Relaxed structures from a DFT study of SiI4 adsorbed on Si-terminated ZrSi2(021) (axes c < a < b)

They can include metastable forms and reference structures, such as a clean host or a free molecule. Learned potentials proposed many of the starting structures, and made any amorphous part.

A slab (I4Si37Zr18), relaxed in rev-vdW-DF2 with the first 30 atoms held:
59
Lattice="9.9472 0 0 -3.7619 9.2084 0 0 0 27.5" pbc="T T F"
Si 2.498 0.55 6
Si 4.559 3.619 6
Si 6.621 6.689 6
Si 7.399 1.712 6.352
Si -0.487 4.781 6.352
Si 1.575 7.851 6.352
Zr 9.669 0.187 7.045
Zr 1.783 3.256 7.045
Zr 3.845 6.326 7.045
Zr 4.782 1.242 7.301
Zr 6.844 4.311 7.301
Zr -1.041 7.381 7.301
Si -0.833 2.787 7.993
Si 1.229 5.856 7.993
Si 3.291 8.926 7.993
Si 2.007 0.879 8.345
Si 4.068 3.949 8.345
Si 6.13 7.018 8.345
Si 5.917 2.707 9.291
Si -1.969 5.777 9.291
Si 0.093 8.846 9.291
Si 8.756 0.8 9.642
Si 0.871 3.869 9.642
Si 2.932 6.939 9.642
Zr 3.141 2.345 10.335
Zr 5.202 5.414 10.335
Zr -2.683 8.484 10.335
Zr 6.14 0.33 10.591
Zr 8.202 3.4 10.591
Zr 0.316 6.469 10.591
Si 0.513 1.883 11.269
Si 2.576 4.96 11.315
Si 4.652 8.012 11.297
Si 5.416 3.054 11.642
Si -2.462 6.123 11.681
Si -0.427 9.166 11.664
Si 7.224 1.831 12.581
Si -0.626 4.893 12.575
Si 1.413 7.937 12.585
Si 2.163 2.942 12.904
Si 4.273 6.004 13.005
Si -3.527 9.14 13.018
Zr 4.536 1.405 13.601
Zr 6.59 4.466 13.656
Zr -1.271 7.545 13.74
Zr -0.418 2.508 13.846
Zr 3.726 8.649 13.881
Zr 1.628 5.547 13.993
Si 3.874 3.993 14.44
Si 5.929 7.149 14.43
Si 1.867 1.141 14.547
Si 6.991 1.952 14.915
Si 1.215 8.18 14.899
Si -0.926 4.924 14.969
I 5.538 4.933 16.522
I -1.66 8.079 16.897
Si -0.808 5.63 17.221
I 1.776 5.553 17.179
I -1.499 4.764 19.46

A slab (I4Si37Zr18), relaxed in rev-vdW-DF2 with the first 30 atoms held:
59
Lattice="9.9472 0 0 -3.7619 9.2084 0 0 0 27.5" pbc="T T F"
Si 2.498 0.55 6
Si 4.559 3.619 6
Si 6.621 6.689 6
Si 7.399 1.712 6.352
Si -0.487 4.781 6.352
Si 1.575 7.851 6.352
Zr 9.669 0.187 7.045
Zr 1.783 3.256 7.045
Zr 3.845 6.326 7.045
Zr 4.782 1.242 7.301
Zr 6.844 4.311 7.301
Zr -1.041 7.381 7.301
Si -0.833 2.787 7.993
Si 1.229 5.856 7.993
Si 3.291 8.926 7.993
Si 2.007 0.879 8.345
Si 4.068 3.949 8.345
Si 6.13 7.018 8.345
Si 5.917 2.707 9.291
Si -1.969 5.777 9.291
Si 0.093 8.846 9.291
Si 8.756 0.8 9.642
Si 0.871 3.869 9.642
Si 2.932 6.939 9.642
Zr 3.141 2.345 10.335
Zr 5.202 5.414 10.335
Zr -2.683 8.484 10.335
Zr 6.14 0.33 10.591
Zr 8.202 3.4 10.591
Zr 0.316 6.469 10.591
Si 0.519 1.886 11.269
Si 2.577 4.95 11.327
Si 4.635 8.015 11.27
Si 5.4 3.054 11.674
Si -2.484 6.109 11.658
Si -0.409 9.198 11.658
Si 7.227 1.828 12.573
Si -0.644 4.89 12.579
Si 1.414 7.956 12.58
Si -3.611 9.108 12.894
Si 2.241 2.914 13.066
Si 4.333 6.033 13.068
Zr -1.275 7.538 13.615
Zr 4.567 1.38 13.701
Zr 6.634 4.46 13.7
Zr -0.405 2.495 13.864
Zr 3.721 8.641 13.865
Zr 1.661 5.565 13.966
Si 1.731 0.895 14.505
Si 3.93 4.04 14.491
Si 6.01 7.27 14.505
Si 7.06 1.941 14.914
Si -0.869 5.034 14.901
Si 1.197 8.107 14.903
I 4.096 1.346 16.778
I 6.486 4.925 16.776
Si 3.995 4 17.004
I 1.825 5.46 17.046
I 4.129 3.913 19.575

A slab (I4Si37Zr18), relaxed in rev-vdW-DF2 with the first 30 atoms held:
59
Lattice="9.9472 0 0 -3.7619 9.2084 0 0 0 27.5" pbc="T T F"
Si 2.498 0.55 6
Si 4.559 3.619 6
Si 6.621 6.689 6
Si 7.399 1.712 6.352
Si -0.487 4.781 6.352
Si 1.575 7.851 6.352
Zr 9.669 0.187 7.045
Zr 1.783 3.256 7.045
Zr 3.845 6.326 7.045
Zr 4.782 1.242 7.301
Zr 6.844 4.311 7.301
Zr -1.041 7.381 7.301
Si -0.833 2.787 7.993
Si 1.229 5.856 7.993
Si 3.291 8.926 7.993
Si 2.007 0.879 8.345
Si 4.068 3.949 8.345
Si 6.13 7.018 8.345
Si 5.917 2.707 9.291
Si -1.969 5.777 9.291
Si 0.093 8.846 9.291
Si 8.756 0.8 9.642
Si 0.871 3.869 9.642
Si 2.932 6.939 9.642
Zr 3.141 2.345 10.335
Zr 5.202 5.414 10.335
Zr -2.683 8.484 10.335
Zr 6.14 0.33 10.591
Zr 8.202 3.4 10.591
Zr 0.316 6.469 10.591
Si 0.503 1.87 11.266
Si 2.564 4.961 11.257
Si 4.649 8.034 11.275
Si 5.443 3.031 11.643
Si -2.461 6.139 11.683
Si -0.433 9.167 11.672
Si 7.254 1.806 12.591
Si -0.635 4.894 12.589
Si 1.414 7.955 12.591
Si 2.227 2.941 12.939
Si 4.303 6.038 12.964
Si -3.52 9.054 13.065
Zr 4.585 1.355 13.615
Zr 6.655 4.462 13.631
Zr -1.235 7.525 13.732
Zr -0.378 2.485 13.843
Zr 1.656 5.54 13.868
Zr 3.754 8.617 13.875
Si 4.013 3.99 14.293
Si 1.881 1.087 14.519
Si 5.924 7.057 14.511
Si 7.035 1.954 14.933
Si 1.244 8.116 14.931
Si -0.793 4.931 15.022
I 2.85 4.65 16.476
I -1.896 8.107 16.836
Si -1.43 5.575 17.201
I 6.438 4.462 17.984
I 0.204 5.502 19.091

A slab (I4Si37Zr18), relaxed in rev-vdW-DF2 with the first 30 atoms held:
59
Lattice="9.9472 0 0 -3.7619 9.2084 0 0 0 27.5" pbc="T T F"
Si 2.498 0.55 6
Si 4.559 3.619 6
Si 6.621 6.689 6
Si 7.399 1.712 6.352
Si -0.487 4.781 6.352
Si 1.575 7.851 6.352
Zr 9.669 0.187 7.045
Zr 1.783 3.256 7.045
Zr 3.845 6.326 7.045
Zr 4.782 1.242 7.301
Zr 6.844 4.311 7.301
Zr -1.041 7.381 7.301
Si -0.833 2.787 7.993
Si 1.229 5.856 7.993
Si 3.291 8.926 7.993
Si 2.007 0.879 8.345
Si 4.068 3.949 8.345
Si 6.13 7.018 8.345
Si 5.917 2.707 9.291
Si -1.969 5.777 9.291
Si 0.093 8.846 9.291
Si 8.756 0.8 9.642
Si 0.871 3.869 9.642
Si 2.932 6.939 9.642
Zr 3.141 2.345 10.335
Zr 5.202 5.414 10.335
Zr -2.683 8.484 10.335
Zr 6.14 0.33 10.591
Zr 8.202 3.4 10.591
Zr 0.316 6.469 10.591
Si 0.513 1.881 11.298
Si 2.576 4.953 11.298
Si 4.633 8.024 11.263
Si -2.467 6.111 11.646
Si 5.402 3.049 11.662
Si -0.418 9.193 11.662
Si 7.24 1.833 12.604
Si -0.627 4.875 12.588
Si 1.402 7.952 12.604
Si 4.315 6.065 12.973
Si -3.621 9.06 12.973
Si 2.246 2.946 13.051
Zr 4.565 1.388 13.645
Zr 6.629 4.471 13.634
Zr -1.271 7.52 13.634
Zr 3.715 8.64 13.852
Zr -0.387 2.483 13.959
Zr 1.678 5.558 13.959
Si 1.833 0.902 14.394
Si 3.981 4.101 14.394
Si 5.924 7.157 14.54
Si 6.973 1.974 14.945
Si -0.902 5.06 14.908
Si 1.172 8.146 14.945
I 4.082 1.713 16.765
I -0.326 2.126 17.071
I 2.033 5.637 17.071
Si 1.981 3.124 17.81
I 2.037 3.086 20.304

A slab (I4Si37Zr18), relaxed in rev-vdW-DF2 with the first 30 atoms held:
59
Lattice="9.9472 0 0 -3.7619 9.2084 0 0 0 27.5" pbc="T T F"
Si 2.498 0.55 6
Si 4.559 3.619 6
Si 6.621 6.689 6
Si 7.399 1.712 6.352
Si -0.487 4.781 6.352
Si 1.575 7.851 6.352
Zr 9.669 0.187 7.045
Zr 1.783 3.256 7.045
Zr 3.845 6.326 7.045
Zr 4.782 1.242 7.301
Zr 6.844 4.311 7.301
Zr -1.041 7.381 7.301
Si -0.833 2.787 7.993
Si 1.229 5.856 7.993
Si 3.291 8.926 7.993
Si 2.007 0.879 8.345
Si 4.068 3.949 8.345
Si 6.13 7.018 8.345
Si 5.917 2.707 9.291
Si -1.969 5.777 9.291
Si 0.093 8.846 9.291
Si 8.756 0.8 9.642
Si 0.871 3.869 9.642
Si 2.932 6.939 9.642
Zr 3.141 2.345 10.335
Zr 5.202 5.414 10.335
Zr -2.683 8.484 10.335
Zr 6.14 0.33 10.591
Zr 8.202 3.4 10.591
Zr 0.316 6.469 10.591
Si 4.64 8.041 11.25
Si 0.502 1.872 11.257
Si 2.554 4.952 11.253
Si 5.449 3.022 11.624
Si -2.425 6.115 11.664
Si -0.406 9.16 11.654
Si 7.275 1.806 12.571
Si -0.604 4.907 12.64
Si 1.431 7.907 12.603
Si 2.236 2.94 12.918
Si 4.285 6.032 12.957
Si -3.532 9.114 13.035
Zr 4.588 1.358 13.584
Zr 6.678 4.431 13.608
Zr -1.264 7.572 13.688
Zr -0.37 2.495 13.833
Zr 3.744 8.637 13.808
Zr 1.699 5.515 13.896
Si 4.052 3.944 14.225
Si 6.024 7.029 14.338
Si 1.886 1.087 14.507
Si 7.028 1.986 14.905
Si 1.292 8.223 14.962
Si -0.878 4.91 15.054
Si 0.311 6.553 16.33
I 2.937 4.342 16.464
I 4.714 7.785 16.474
I -1.679 8.069 16.845
I 1.173 6.417 18.774
